Relaxed structures: F-43m ZnTe(111)A on I-4m2 KGa3(110)

4 cells of ZnTe(111)A on 1 of KGa3(110), with [1-10] along [1-11]; the film is strained by +1.6% and −1.6% in the plane and +0.1% along its normal. The learned potential PET-MAD placed the film on the substrate, for up to three pairs of terminations. DFT then relaxed up to 6 Å on each side of the interface, with the rest of the substrate held and the rest of the film rigid, and the same atoms of each slab alone.

The interface (54 Ga, 18 K, 28 Te and 28 Zn atoms), relaxed in r2SCAN+rVV10:
128
Lattice="8.5341 0 0 -4.0594 7.5069 0 0 0 64" pbc="T T F"
K -1.432 3.016 7.25
Ga 2.159 7.235 8.135
Ga 2.196 0.124 8.226
Ga 0.026 6.04 8.429
Ga 4.368 1.302 8.55
K 2.415 3.863 8.998
Ga 4.397 7.477 9.15
Ga 5.408 2.884 10.318
Ga -0.919 4.568 10.303
Ga -0.751 1.894 10.642
Ga 5.257 5.585 10.6
K 2.703 1.007 11.63
K 1.716 6.513 11.6
Ga 0.166 3.353 12.406
Ga 4.308 4.159 12.39
Ga 6.203 2.437 12.837
Ga -1.728 5.07 12.837
K 0 0 13.737
Ga 2.237 3.753 13.737
Ga 5.281 0.891 14.637
Ga -0.807 6.615 14.637
Ga 2.897 1.803 15.075
Ga 1.578 5.704 15.075
K -0.475 2.826 15.922
K 4.949 4.68 15.922
Ga 2.03 0.348 16.769
Ga 2.445 7.159 16.769
Ga 4.569 1.316 17.207
Ga -0.094 6.191 17.207
Ga 0 0 18.107
K 2.237 3.753 18.107
Ga 5.49 2.862 19.007
Ga -1.016 4.645 19.007
Ga -0.659 1.951 19.445
Ga 5.134 5.556 19.445
K 2.712 0.927 20.292
K 1.763 6.58 20.292
Ga 0.208 3.406 21.139
Ga 4.267 4.101 21.139
Ga 6.203 2.437 21.577
Ga -1.728 5.07 21.577
K 0 0 22.477
Ga 2.237 3.753 22.477
Ga 5.281 0.891 23.376
Ga -0.807 6.615 23.376
Ga 2.897 1.803 23.814
Ga 1.578 5.704 23.814
K -0.475 2.826 24.661
K 4.949 4.68 24.661
Ga 2.03 0.348 25.508
Ga 2.445 7.159 25.508
Ga 4.569 1.316 25.946
Ga -0.094 6.191 25.946
Ga 0 0 26.846
K 2.237 3.753 26.846
Ga 5.482 2.868 27.703
Ga -1.005 4.603 27.721
Ga -0.648 1.978 28.204
Ga 5.123 5.526 28.16
K 2.619 0.857 29.098
K 1.873 6.559 29.071
Ga 4.197 3.995 29.841
Ga 0.157 3.441 30.033
Ga 6.168 2.308 30.209
Ga -1.842 5.072 30.239
Ga 2.247 3.649 31.385
Ga 5.211 0.747 31.925
Ga -0.893 6.558 32.052
K -0.168 0.31 32.262
Ga 1.491 5.736 32.535
Ga 2.894 1.54 32.608
K 5.242 4.148 33.037
Zn 5.55 1.173 34.442
Zn -0.397 5.437 34.436
Zn 1.575 1.354 34.862
Te -0.676 2.703 35.107
Te 1.961 6.261 35.334
Te -2.665 6.342 35.396
Te 3.667 2.716 35.482
Zn -0.693 2.532 37.799
Zn 1.622 6.201 37.978
Zn -2.703 6.253 37.995
Zn 3.604 2.438 38.08
Te 7.781 0.062 38.815
Te 1.454 3.726 38.834
Te 5.755 3.758 38.84
Te -0.515 7.456 38.853
Zn 3.497 0.024 41.47
Zn 7.764 0.024 41.47
Zn 1.467 3.777 41.47
Zn 5.734 3.777 41.47
Te 1.375 1.287 42.353
Te 5.642 1.287 42.353
Te -0.655 5.041 42.353
Te 3.612 5.041 42.353
Zn 1.398 1.275 44.989
Zn 5.665 1.275 44.989
Zn -0.632 5.029 44.989
Zn 3.635 5.029 44.989
Te -0.724 2.538 45.871
Te 3.543 2.538 45.871
Te -2.754 6.292 45.871
Te 1.513 6.292 45.871
Zn -0.701 2.526 48.507
Zn 3.566 2.526 48.507
Zn -2.731 6.28 48.507
Zn 1.537 6.28 48.507
Te 3.474 0.036 49.39
Te 7.741 0.036 49.39
Te 1.444 3.79 49.39
Te 5.711 3.79 49.39
Zn 3.497 0.024 52.026
Zn 7.764 0.024 52.026
Zn 1.467 3.777 52.026
Zn 5.734 3.777 52.026
Te -0.661 5.046 52.81
Te 1.377 1.296 52.927
Te 5.625 1.297 52.916
Te 3.605 5.036 52.931
Zn -0.673 5.093 55.371
Zn 1.488 1.413 55.585
Zn 5.422 1.429 55.556
Zn 3.564 4.887 55.591
Zn 7.67 0.083 56.099
Te -0.799 2.641 56.562
Te -2.754 6.29 56.602
Te 1.402 6.321 56.602
Te 3.474 2.58 56.755

The strained slab of F-43m ZnTe(111)A alone (28 Te and 28 Zn atoms), relaxed in r2SCAN+rVV10:
56
Lattice="8.5341 0 0 -4.0594 7.5069 0 0 0 34.56" pbc="T T F"
Zn 1.632 1.138 6.531
Zn 5.605 1.117 6.529
Te 3.626 2.699 6.546
Zn -0.518 5.163 6.529
Te -2.852 6.149 6.545
Te -0.638 2.492 6.595
Te 1.848 6.098 6.556
Zn 3.619 2.506 9.194
Zn -2.685 6.248 9.193
Zn 1.606 6.242 9.197
Zn -0.649 2.499 9.274
Te 3.532 0.006 10.098
Te 7.797 0.005 10.128
Te 1.502 3.762 10.128
Te 5.756 3.768 10.125
Zn 3.505 0.02 12.752
Zn 7.772 0.02 12.752
Zn 1.476 3.773 12.752
Zn 5.743 3.773 12.752
Te 1.383 1.283 13.635
Te 5.65 1.283 13.635
Te -0.647 5.037 13.635
Te 3.62 5.037 13.635
Zn 1.406 1.271 16.271
Zn 5.673 1.271 16.271
Zn -0.623 5.024 16.271
Zn 3.644 5.024 16.271
Te -0.716 2.534 17.153
Te 3.551 2.534 17.153
Te -2.745 6.288 17.153
Te 1.522 6.288 17.153
Zn -0.693 2.522 19.789
Zn 3.575 2.522 19.789
Zn -2.722 6.276 19.789
Zn 1.545 6.276 19.789
Te 3.482 0.032 20.672
Te 7.749 0.032 20.672
Te 1.452 3.786 20.672
Te 5.719 3.786 20.672
Zn 3.505 0.02 23.308
Zn 7.772 0.02 23.308
Zn 1.476 3.773 23.308
Zn 5.743 3.773 23.308
Te -0.653 5.042 24.092
Te 1.385 1.292 24.209
Te 5.633 1.293 24.198
Te 3.614 5.032 24.213
Zn -0.665 5.089 26.653
Zn 5.431 1.425 26.838
Zn 1.496 1.409 26.867
Zn 3.573 4.883 26.873
Zn 7.679 0.079 27.381
Te -0.79 2.637 27.845
Te -2.745 6.286 27.884
Te 1.411 6.316 27.884
Te 3.482 2.576 28.037

The interface (54 Ga, 18 K, 28 Te and 28 Zn atoms), relaxed in r2SCAN+rVV10:
128
Lattice="8.5341 0 0 -4.0594 7.5069 0 0 0 64" pbc="T T F"
K -1.432 3.016 6.707
Ga 2.159 7.235 7.592
Ga 2.196 0.124 7.683
Ga 0.026 6.04 7.886
Ga 4.368 1.302 8.006
K 2.415 3.863 8.455
Ga 4.397 7.477 8.607
Ga 5.408 2.884 9.775
Ga -0.919 4.568 9.759
Ga -0.751 1.894 10.099
Ga 5.257 5.585 10.056
K 2.703 1.007 11.087
K 1.716 6.513 11.057
Ga 4.308 4.159 11.847
Ga 0.166 3.353 11.862
Ga 6.203 2.437 12.294
Ga -1.728 5.07 12.294
K 0 0 13.194
Ga 2.237 3.753 13.194
Ga 5.281 0.891 14.094
Ga -0.807 6.615 14.094
Ga 2.897 1.803 14.532
Ga 1.578 5.704 14.532
K -0.475 2.826 15.379
K 4.949 4.68 15.379
Ga 2.03 0.348 16.226
Ga 2.445 7.159 16.226
Ga 4.569 1.316 16.664
Ga -0.094 6.191 16.664
Ga 0 0 17.564
K 2.237 3.753 17.564
Ga 5.49 2.862 18.463
Ga -1.016 4.645 18.463
Ga -0.659 1.951 18.902
Ga 5.134 5.556 18.902
K 2.712 0.927 19.748
K 1.763 6.58 19.748
Ga 0.208 3.406 20.595
Ga 4.267 4.101 20.595
Ga 6.203 2.437 21.034
Ga -1.728 5.07 21.034
K 0 0 21.933
Ga 2.237 3.753 21.933
Ga 5.281 0.891 22.833
Ga -0.807 6.615 22.833
Ga 2.897 1.803 23.271
Ga 1.578 5.704 23.271
K -0.475 2.826 24.118
K 4.949 4.68 24.118
Ga 2.03 0.348 24.965
Ga 2.445 7.159 24.965
Ga 4.569 1.316 25.403
Ga -0.094 6.191 25.403
Ga 0 0 26.303
K 2.237 3.753 26.303
Ga 5.451 2.902 27.165
Ga -1.04 4.622 27.185
Ga -0.666 2.009 27.581
Ga 5.094 5.506 27.641
K 2.829 0.914 28.465
K 1.783 6.443 28.579
Ga 0.193 3.395 29.413
Ga 4.185 4.039 29.393
Ga 6.146 2.337 29.643
Ga -1.78 4.979 29.777
K 0.217 0.156 30.308
Ga 2.196 3.554 30.891
Ga 5.193 0.838 31.451
Ga -0.848 6.671 31.513
Ga 2.797 1.511 32.241
Ga 1.275 5.501 32.209
K 5.056 4.147 32.831
Te 3.107 7.491 33.021
Zn 2.825 1.516 34.686
Zn 0.629 5.328 34.657
Zn 6.854 1.155 35.368
Te -1.445 3.815 35.865
Te 2.665 3.957 35.933
Zn 4.902 5.235 35.983
Te 4.614 0.109 36.076
Te 0.677 0.271 36.122
Zn -1.49 3.858 38.59
Zn 2.752 3.858 38.603
Zn 0.537 0.128 38.72
Zn 4.778 0.109 38.679
Te 0.618 2.601 39.535
Te 4.885 2.601 39.535
Te -1.412 6.355 39.535
Te 2.855 6.355 39.535
Zn 0.596 2.616 42.171
Zn 4.863 2.616 42.171
Zn -1.434 6.369 42.171
Zn 2.833 6.369 42.171
Te 2.716 1.35 43.053
Te 6.984 1.35 43.053
Te 0.687 5.104 43.053
Te 4.954 5.104 43.053
Zn 2.695 1.365 45.689
Zn 6.962 1.365 45.689
Zn 0.665 5.118 45.689
Zn 4.932 5.118 45.689
Te 0.548 0.099 46.572
Te 4.815 0.099 46.572
Te -1.481 3.852 46.572
Te 2.786 3.852 46.572
Zn 0.526 0.114 49.208
Zn 4.793 0.114 49.208
Zn -1.503 3.867 49.208
Zn 2.764 3.867 49.208
Te 0.618 2.601 50.091
Te 4.885 2.601 50.091
Te -1.412 6.355 50.091
Te 2.855 6.355 50.091
Zn 0.645 2.61 52.724
Zn 4.914 2.59 52.717
Zn -1.368 6.334 52.726
Zn 2.866 6.335 52.725
Te 2.758 1.315 53.611
Te 7.05 1.314 53.609
Te 0.742 5.077 53.58
Te 5.008 5.09 53.614
Zn 3.297 1.605 56.158
Zn 6.586 1.596 56.18
Zn 5.016 4.487 56.164
Zn 0.769 5.069 56.205
Te -1.33 3.825 57.31
Te 2.834 3.834 57.331
Te 0.86 7.503 57.311

The strained slab of F-43m ZnTe(111)A alone (28 Te and 28 Zn atoms), relaxed in r2SCAN+rVV10:
56
Lattice="8.5341 0 0 -4.0594 7.5069 0 0 0 38.4" pbc="T T F"
Te 1.96 6.918 6.94
Zn 6.615 1.073 8.821
Zn 0.793 5.59 8.815
Zn 5.032 5.066 9.746
Te -1.314 3.765 9.756
Zn 2.548 1.455 9.961
Te 0.353 0.137 10.08
Te 2.669 4.016 10.077
Te 4.678 0.194 10.41
Zn -1.471 3.856 12.546
Zn 0.515 0.135 12.74
Zn 2.747 3.879 12.74
Zn 4.775 0.133 12.955
Te 0.612 2.615 13.63
Te 4.879 2.615 13.63
Te -1.418 6.368 13.63
Te 2.849 6.368 13.63
Zn 0.59 2.629 16.266
Zn 4.857 2.629 16.266
Zn -1.44 6.383 16.266
Zn 2.827 6.383 16.266
Te 2.71 1.364 17.149
Te 6.978 1.364 17.149
Te 0.681 5.117 17.149
Te 4.948 5.117 17.149
Zn 2.689 1.378 19.785
Zn 6.956 1.378 19.785
Zn 0.659 5.132 19.785
Zn 4.926 5.132 19.785
Te 0.542 0.112 20.667
Te 4.809 0.112 20.667
Te -1.487 3.866 20.667
Te 2.78 3.866 20.667
Zn 0.52 0.127 23.303
Zn 4.787 0.127 23.303
Zn -1.509 3.88 23.303
Zn 2.758 3.88 23.303
Te 0.612 2.615 24.186
Te 4.879 2.615 24.186
Te -1.418 6.368 24.186
Te 2.849 6.368 24.186
Zn 0.639 2.623 26.82
Zn 4.908 2.603 26.813
Zn -1.374 6.347 26.822
Zn 2.86 6.348 26.82
Te 2.752 1.329 27.706
Te 7.044 1.327 27.705
Te 0.736 5.09 27.676
Te 5.002 5.103 27.709
Zn 3.292 1.618 30.254
Zn 6.58 1.609 30.276
Zn 5.01 4.5 30.26
Zn 0.763 5.082 30.301
Te 4.913 0.01 31.407
Te -1.336 3.838 31.406
Te 2.828 3.847 31.426
